Relaxed point defects in Sn2Ta2O7 (P2/c)

Each is one defect in a periodic cell, named by the atoms that it adds and removes. Nearby atoms may have rearranged, and its site needn't be the most stable one. Unless it was free, the lattice is the bulk crystal's, which may come from another functional.

N in place of one O atom (NO55Sn16Ta16, charge +1), loosely relaxed in r2SCAN+rVV10:
88
Lattice="-0.6914 0 11.0264 -0.3457 -9.9753 5.5132 12.0296 0 0.0728" pbc="T T T"
O 7.393 -0.254 0.648
O 3.88 -0.288 2.016
O 3.293 -2.814 2.646
Sn 1.391 -3.78 2.687
Sn 10.244 -1.246 2.819
O 8.339 -2.192 2.924
O 7.178 -4.738 3.39
Ta 4.031 -6.207 3.644
O 2.066 -5.502 3.663
Ta 3.9 -1.337 3.812
O 1.954 -0.57 3.845
O 5.7 -1.847 4.037
O 5.701 -6.953 4.229
O 9.414 -5.53 4.642
O 9.418 -0.561 4.65
Ta 7.448 -6.249 4.663
Ta 7.463 -1.248 4.652
O 4.274 -4.731 4.952
O 3.036 -7.195 5.372
O 3.163 -2.191 5.417
Sn 1.172 -6.105 5.476
Sn 10.053 -3.761 5.541
Sn 10.093 -8.757 5.566
O 8.191 -7.79 5.676
O 8.147 -2.811 5.65
Sn 1.209 -1.228 5.683
O 7.009 -0.266 6.139
O 7.029 -5.252 6.155
Ta 3.929 -8.579 6.349
O 1.906 -4.429 6.463
Ta 3.898 -3.783 6.496
N 2.305 -9.844 6.825
O 5.595 -3 6.888
O 5.615 -8.023 7.006
O 9.298 -9.439 7.404
Ta 7.359 -8.714 7.427
O 9.262 -4.424 7.386
Ta 7.305 -3.725 7.419
O 4.192 -5.261 7.707
O 4.155 -0.26 7.662
O 3.006 -2.77 8.148
O 3.051 -7.759 8.159
Sn 1.158 -8.775 8.343
Sn 9.933 -6.17 8.33
Sn 1.108 -3.75 8.304
Sn 9.908 -1.223 8.334
O 8.054 -7.164 8.442
O 8.013 -2.184 8.438
O 6.896 -9.699 8.913
O 6.863 -4.732 8.897
Ta 3.739 -6.259 9.224
O 1.776 -5.509 9.19
Ta 3.737 -1.226 9.185
O 1.798 -0.471 9.248
O 5.443 -6.966 9.698
O 5.427 -1.966 9.675
Ta 7.156 -6.239 10.174
O 9.107 -5.508 10.159
Ta 7.135 -1.251 10.182
O 9.096 -0.537 10.159
O 3.923 -9.67 10.381
O 4.016 -4.725 10.459
O 2.819 -7.165 10.909
O 2.847 -2.224 10.864
Sn 0.918 -6.197 10.984
Sn 0.972 -1.299 11.015
Sn 9.729 -8.776 11.09
Sn 9.735 -3.755 11.11
O 7.853 -7.788 11.198
O 7.84 -2.797 11.201
O 6.699 -5.246 11.66
Ta 3.534 -8.714 11.936
O 1.581 -4.45 11.925
Ta 3.551 -3.727 11.932
O 1.554 -9.414 11.994
O 5.235 -8.006 12.425
O 5.241 -2.998 12.436
O 8.902 -9.445 12.913
Ta 6.951 -8.722 12.929
O 8.911 -4.441 12.932
Ta 6.946 -3.737 12.931
O 3.826 -5.24 13.199
O 2.657 -7.765 13.662
Sn 0.758 -8.712 13.818
Sn 9.534 -6.215 13.844
O 7.633 -7.173 13.95
O 6.512 -9.714 14.418
O 3.706 -9.679 15.968

N in place of one O atom (NO55Sn16Ta16, charge +3), loosely relaxed in r2SCAN+rVV10:
88
Lattice="-0.6914 0 11.0264 -0.3457 -9.9753 5.5132 12.0296 0 0.0728" pbc="T T T"
O 7.379 -0.268 0.628
O 4.569 -0.203 2.286
O 3.294 -2.8 2.634
Sn 1.386 -3.843 2.727
Sn 10.37 -1.173 2.715
O 8.393 -2.253 2.819
O 7.242 -4.731 3.364
Ta 4.097 -1.368 3.629
O 2.096 -5.505 3.74
Ta 4.088 -6.121 3.809
O 2.397 -0.316 3.902
O 5.835 -2.099 4.062
O 5.796 -6.916 4.188
Ta 7.594 -1.459 4.329
O 9.477 -0.595 4.549
Ta 7.49 -6.174 4.702
O 9.444 -5.448 4.677
O 4.359 -4.623 4.97
Sn 10.084 -8.714 5.526
O 3.2 -7.138 5.455
O 3.303 -2.078 5.459
Sn 1.293 -6.167 5.579
Sn 1.362 -1.171 5.552
O 8.189 -7.747 5.697
Sn 10.104 -3.712 5.67
O 8.169 -2.679 5.746
O 6.159 -0.146 5.718
O 7.005 -5.188 6.167
O 1.936 -4.371 6.438
O 1.959 -9.489 6.501
Ta 3.885 -8.704 6.461
Ta 3.895 -3.668 6.521
O 5.61 -7.996 6.923
O 5.601 -2.932 6.971
O 9.3 -9.424 7.357
Ta 7.306 -8.738 7.368
O 9.236 -4.435 7.44
Ta 7.28 -3.719 7.461
O 4.182 -5.232 7.692
O 4.082 -0.239 7.723
O 2.973 -7.76 8.134
O 2.986 -2.781 8.183
Sn 1.135 -8.77 8.301
Sn 9.909 -6.217 8.332
Sn 1.081 -3.747 8.275
Sn 9.854 -1.2 8.304
O 8.008 -7.203 8.435
O 8.017 -2.21 8.485
O 6.911 -9.738 8.904
O 6.803 -4.745 8.922
Ta 3.698 -6.241 9.158
O 1.743 -5.53 9.175
Ta 3.685 -1.246 9.243
O 1.699 -0.552 9.255
O 5.379 -7.045 9.639
O 5.393 -1.977 9.688
Ta 7.091 -6.324 10.074
Ta 7.108 -1.261 10.146
O 9.043 -0.48 10.109
O 9.049 -5.607 10.169
O 3.977 -4.777 10.453
N 4.653 -9.934 10.868
O 2.812 -7.274 10.871
O 2.807 -2.218 10.929
Sn 0.88 -6.235 10.957
Sn 9.703 -3.809 11.016
Sn 9.619 -8.806 11.052
Sn 0.911 -1.254 11.086
O 7.672 -7.91 11.159
O 7.799 -2.836 11.158
O 6.633 -5.379 11.643
O 1.554 -4.51 11.948
Ta 3.509 -3.784 11.927
O 1.53 -9.382 12.049
Ta 3.41 -8.537 12.229
O 5.224 -3.062 12.406
O 5.18 -7.912 12.508
O 8.561 -9.676 12.686
Ta 6.915 -3.883 12.779
O 8.914 -4.48 12.859
Ta 6.923 -8.559 13.012
O 3.773 -5.251 13.242
O 2.633 -7.748 13.801
Sn 0.665 -8.783 13.898
Sn 9.654 -6.098 13.915
O 7.737 -7.18 14.004
O 6.438 -9.751 14.335
O 3.619 -9.713 15.995

N in place of one O atom (NO55Sn16Ta16, charge +2, atomic moments summing to 0.7 μB), loosely relaxed in r2SCAN+rVV10:
88
Lattice="-0.6914 0 11.0264 -0.3457 -9.9753 5.5132 12.0296 0 0.0728" pbc="T T T"
O 7.378 -0.232 0.602
O 4.574 -0.207 2.292
O 3.326 -2.777 2.675
Sn 10.296 -1.198 2.725
Sn 1.428 -3.809 2.792
O 8.336 -2.202 2.882
O 7.232 -4.74 3.35
O 2.087 -5.543 3.725
Ta 4.127 -1.318 3.69
Ta 4.075 -6.205 3.761
O 2.41 -0.283 3.942
O 5.841 -2.113 4.073
O 5.791 -6.944 4.186
Ta 7.533 -1.347 4.443
O 9.444 -5.47 4.636
O 9.461 -0.55 4.557
Ta 7.485 -6.19 4.67
O 4.326 -4.702 4.98
O 3.178 -7.187 5.43
O 3.232 -2.148 5.443
Sn 10.096 -8.727 5.523
Sn 1.329 -1.194 5.536
Sn 1.281 -6.212 5.563
Sn 10.088 -3.718 5.617
O 8.209 -7.743 5.673
O 6.263 -0.166 5.736
O 8.176 -2.662 5.751
O 7.022 -5.189 6.137
O 1.955 -9.497 6.527
Ta 3.891 -8.724 6.466
O 1.913 -4.426 6.453
Ta 3.873 -3.712 6.49
O 5.604 -7.978 6.913
O 5.579 -2.972 6.952
O 9.295 -9.419 7.349
Ta 7.315 -8.698 7.355
O 9.244 -4.43 7.405
Ta 7.273 -3.712 7.432
O 4.165 -5.237 7.717
O 4.089 -0.262 7.763
O 2.981 -7.754 8.138
O 2.97 -2.807 8.189
Sn 1.142 -8.752 8.321
Sn 9.913 -6.191 8.322
Sn 1.075 -3.775 8.286
Sn 9.849 -1.213 8.285
O 8.017 -7.17 8.425
O 8.008 -2.213 8.479
O 6.907 -9.709 8.859
O 6.817 -4.733 8.901
Ta 3.698 -6.242 9.187
O 1.731 -5.534 9.215
Ta 3.677 -1.283 9.249
O 1.706 -0.555 9.266
O 5.396 -7.002 9.656
O 5.397 -1.995 9.698
Ta 7.106 -6.279 10.097
Ta 7.101 -1.244 10.137
O 9.046 -0.474 10.086
O 9.071 -5.561 10.16
O 3.954 -4.776 10.489
N 4.666 -9.909 10.852
O 2.799 -7.297 10.867
Sn 0.899 -6.231 11.019
Sn 9.714 -3.768 11.029
O 2.789 -2.221 10.951
Sn 9.647 -8.785 11.065
Sn 0.903 -1.244 11.091
O 7.722 -7.857 11.157
O 7.818 -2.789 11.182
O 6.668 -5.302 11.635
O 1.55 -4.486 11.993
Ta 3.508 -3.765 11.964
O 1.543 -9.434 12.05
Ta 3.463 -8.66 12.105
O 5.227 -3.033 12.412
O 5.168 -7.902 12.503
O 8.565 -9.693 12.66
Ta 6.925 -3.804 12.822
Ta 6.892 -8.605 12.948
O 8.924 -4.435 12.878
O 3.783 -5.239 13.259
O 2.675 -7.79 13.741
Sn 0.732 -8.763 13.891
Sn 9.607 -6.131 13.856
O 7.691 -7.202 13.955
O 6.432 -9.758 14.317
O 3.622 -9.745 16.016

N in place of one O atom (NO55Sn16Ta16, atomic moments summing to 0.7 μB), loosely relaxed in r2SCAN+rVV10:
88
Lattice="-0.6914 0 11.0264 -0.3457 -9.9753 5.5132 12.0296 0 0.0728" pbc="T T T"
O 7.382 -0.256 0.637
O 4.482 -0.284 2.151
O 3.275 -2.832 2.626
Sn 1.394 -3.8 2.738
Sn 10.242 -1.225 2.813
O 8.343 -2.186 2.927
O 7.2 -4.733 3.39
Ta 4.059 -1.297 3.641
Ta 4.04 -6.232 3.706
O 2.074 -5.514 3.713
O 2.109 -0.51 3.693
O 5.754 -6.954 4.186
O 5.76 -1.975 4.181
O 9.434 -0.543 4.646
Ta 7.468 -6.242 4.662
O 9.436 -5.519 4.651
Ta 7.476 -1.247 4.666
O 4.322 -4.719 4.953
O 3.159 -7.16 5.439
O 3.161 -2.207 5.391
Sn 1.262 -6.195 5.535
Sn 1.292 -1.189 5.524
Sn 10.076 -8.754 5.579
Sn 10.078 -3.763 5.58
O 8.182 -7.785 5.687
O 8.184 -2.792 5.688
O 7.037 -5.239 6.15
O 7.027 -0.247 6.15
O 1.903 -9.429 6.437
Ta 3.875 -8.719 6.436
Ta 3.875 -3.72 6.442
O 1.908 -4.44 6.459
O 5.585 -8.007 6.928
O 5.587 -3.011 6.933
O 9.264 -9.433 7.407
Ta 7.298 -8.714 7.417
O 9.266 -4.442 7.407
Ta 7.298 -3.725 7.419
O 4.142 -5.246 7.703
O 4.151 -0.259 7.693
O 3 -7.801 8.172
O 2.993 -2.794 8.166
Sn 1.098 -8.748 8.265
Sn 9.903 -6.203 8.333
Sn 1.098 -3.764 8.282
Sn 9.907 -1.217 8.337
O 8.011 -7.174 8.442
O 8.011 -2.184 8.444
O 6.864 -9.718 8.903
O 6.866 -4.727 8.906
Ta 3.708 -6.249 9.187
O 1.733 -5.541 9.184
Ta 3.703 -1.252 9.195
O 1.732 -0.552 9.21
O 5.42 -6.951 9.68
O 5.41 -1.966 9.689
Ta 7.128 -6.242 10.175
O 9.093 -5.526 10.163
Ta 7.124 -1.254 10.173
O 9.094 -0.542 10.166
N 3.953 -9.714 10.448
O 3.949 -4.746 10.462
O 2.802 -7.196 10.913
O 2.819 -2.198 10.917
Sn 0.9 -6.223 10.995
Sn 0.927 -1.228 11.041
Sn 9.732 -8.757 11.092
Sn 9.723 -3.764 11.095
O 7.84 -7.785 11.202
O 7.828 -2.799 11.2
O 6.684 -5.243 11.661
O 1.542 -4.48 11.942
O 1.534 -9.406 12.001
Ta 3.514 -8.669 12.014
Ta 3.506 -3.748 11.953
O 5.215 -3.031 12.45
O 5.251 -7.98 12.476
O 8.923 -9.436 12.918
Ta 6.955 -8.707 12.936
O 8.906 -4.443 12.92
Ta 6.939 -3.728 12.93
O 3.777 -5.262 13.22
O 2.611 -7.78 13.742
Sn 0.726 -8.757 13.829
Sn 9.559 -6.194 13.851
O 7.671 -7.171 13.964
O 6.521 -9.716 14.421
O 3.614 -9.703 15.956

N in place of one O atom (NO111Sn32Ta32, charge -1), loosely relaxed in r2SCAN+rVV10:
176
Lattice="0.6914 9.9753 -11.0264 -0.6914 9.9753 11.0264 12.0296 9.9753 0.0728" pbc="T T T"
O 9.21 17.15 -10.846
Ta 8.321 16.223 -9.115
O 5.167 14.713 -8.828
Sn 2.086 11.172 -8.271
O 4.003 12.173 -8.329
Sn 10.935 18.739 -8.2
O 9.04 17.766 -8.092
O 7.885 15.228 -7.622
O 2.768 9.408 -7.308
Ta 4.725 13.698 -7.346
O 2.764 14.439 -7.323
O 6.436 12.994 -6.833
O 6.44 17.983 -6.848
Ta 8.147 13.701 -6.363
O 10.118 14.416 -6.377
Ta 8.153 18.694 -6.362
O 10.118 19.415 -6.373
O 4.993 10.235 -6.064
O 4.99 15.224 -6.071
O 3.847 12.786 -5.591
Sn 1.954 8.755 -5.493
Sn 1.947 13.735 -5.513
Sn 10.755 16.173 -5.447
Sn 10.76 21.171 -5.435
O 8.863 12.161 -5.331
O 8.866 17.15 -5.338
O 8.863 22.137 -5.336
O 7.718 14.704 -4.87
O 7.716 19.691 -4.872
O 2.593 10.516 -4.561
Ta 4.554 11.237 -4.581
O 2.587 15.495 -4.573
Ta 4.548 16.215 -4.581
O 6.267 11.946 -4.086
O 6.265 16.93 -4.098
Ta 7.976 11.229 -3.603
O 9.944 15.502 -3.618
Ta 7.974 16.219 -3.607
O 9.941 20.487 -3.612
Ta 7.976 21.208 -3.604
O 4.819 9.72 -3.308
O 4.822 14.697 -3.316
O 4.816 19.682 -3.33
O 3.669 17.133 -2.855
O 3.67 7.175 -2.845
O 3.668 12.161 -2.84
Sn 1.778 6.206 -2.749
Sn 1.778 11.196 -2.74
Sn 10.582 13.743 -2.685
Sn 1.771 16.186 -2.746
Sn 10.579 18.732 -2.675
Sn 10.584 23.716 -2.68
O 8.69 12.774 -2.577
O 8.689 17.76 -2.582
O 8.69 22.748 -2.577
O 7.541 10.234 -2.109
O 7.539 15.22 -2.115
O 7.538 20.206 -2.117
O 2.405 19.372 -1.865
O 2.419 4.457 -1.824
Ta 4.382 8.717 -1.822
O 2.415 9.436 -1.809
Ta 4.382 13.708 -1.822
O 2.416 14.423 -1.812
Ta 4.369 18.694 -1.822
O 6.095 8.007 -1.334
O 6.093 12.988 -1.333
O 6.09 17.969 -1.345
O 6.1 22.969 -1.344
O 9.77 9.434 -0.858
O 9.767 14.426 -0.86
O 9.76 19.409 -0.855
O 9.77 24.39 -0.854
Ta 7.807 8.718 -0.846
Ta 7.801 13.706 -0.848
Ta 7.789 18.69 -0.846
Ta 7.803 23.681 -0.844
O 4.66 5.27 -0.57
O 4.645 10.235 -0.554
O 4.647 15.215 -0.555
O 4.623 20.212 -0.591
O 3.495 7.793 -0.089
O 3.493 12.772 -0.091
O 3.497 17.753 -0.105
Sn 1.606 3.756 0.006
Sn 1.603 8.754 0.017
Sn 1.601 13.745 0.011
Sn 1.56 18.759 0.011
Sn 10.415 11.201 0.061
Sn 10.407 16.185 0.073
Sn 10.384 21.164 0.098
Sn 10.413 26.15 0.076
O 8.512 12.163 0.177
O 8.513 17.148 0.179
O 8.493 22.135 0.181
O 7.368 9.715 0.645
O 7.368 14.702 0.644
O 7.349 19.686 0.639
O 7.365 24.684 0.645
O 2.248 5.528 0.94
Ta 4.211 6.243 0.931
O 2.241 10.514 0.947
Ta 4.208 11.233 0.936
O 2.245 15.49 0.947
Ta 4.201 16.232 0.924
N 2.17 20.518 0.915
Ta 4.06 21.157 0.909
O 5.922 6.966 1.423
O 5.92 11.945 1.423
O 5.92 16.93 1.419
O 5.865 21.9 1.45
O 9.6 10.518 1.891
Ta 7.634 11.233 1.907
O 9.597 15.503 1.897
Ta 7.628 16.221 1.91
O 9.57 20.491 1.903
Ta 7.551 21.22 1.902
O 9.593 25.473 1.902
O 4.471 9.717 2.201
O 4.474 14.701 2.195
O 4.489 19.667 2.203
O 3.32 7.182 2.663
O 3.321 12.162 2.665
O 3.328 17.134 2.667
Sn 1.429 6.206 2.764
Sn 1.429 11.194 2.772
Sn 10.241 13.747 2.828
Sn 1.432 16.188 2.765
Sn 10.222 18.752 2.822
Sn 10.219 23.698 2.817
O 8.347 12.774 2.935
O 8.34 17.761 2.937
O 8.32 22.753 2.933
O 7.197 10.235 3.398
O 7.196 15.219 3.4
O 7.179 20.203 3.409
Ta 4.034 8.718 3.693
O 2.068 9.439 3.704
Ta 4.037 13.71 3.686
O 2.071 14.424 3.702
Ta 4.031 18.693 3.685
O 5.749 12.991 4.176
O 5.744 17.966 4.194
Ta 7.458 13.705 4.666
O 9.424 14.422 4.655
Ta 7.445 18.697 4.662
O 9.423 19.408 4.661
O 4.299 10.237 4.952
O 4.305 15.22 4.955
O 3.147 7.791 5.42
O 3.153 12.776 5.42
O 3.151 17.756 5.442
Sn 1.258 8.765 5.537
Sn 1.263 13.742 5.53
Sn 10.064 16.185 5.582
Sn 10.063 21.164 5.584
O 8.173 17.15 5.692
O 7.024 14.702 6.157
O 7.021 19.689 6.165
Ta 3.871 16.217 6.448
O 1.891 10.53 6.454
Ta 3.862 11.227 6.451
O 1.901 15.501 6.455
O 5.577 11.947 6.931
O 5.58 16.935 6.941
O 9.255 15.499 7.41
Ta 7.291 16.222 7.422
O 9.255 20.49 7.415
O 4.131 14.706 7.713
O 2.984 12.162 8.18
Sn 1.091 11.185 8.306
Sn 9.901 18.732 8.348
O 8.004 17.762 8.451
O 6.856 15.223 8.912
Ta 3.693 13.706 9.211
O 2.825 12.829 10.927
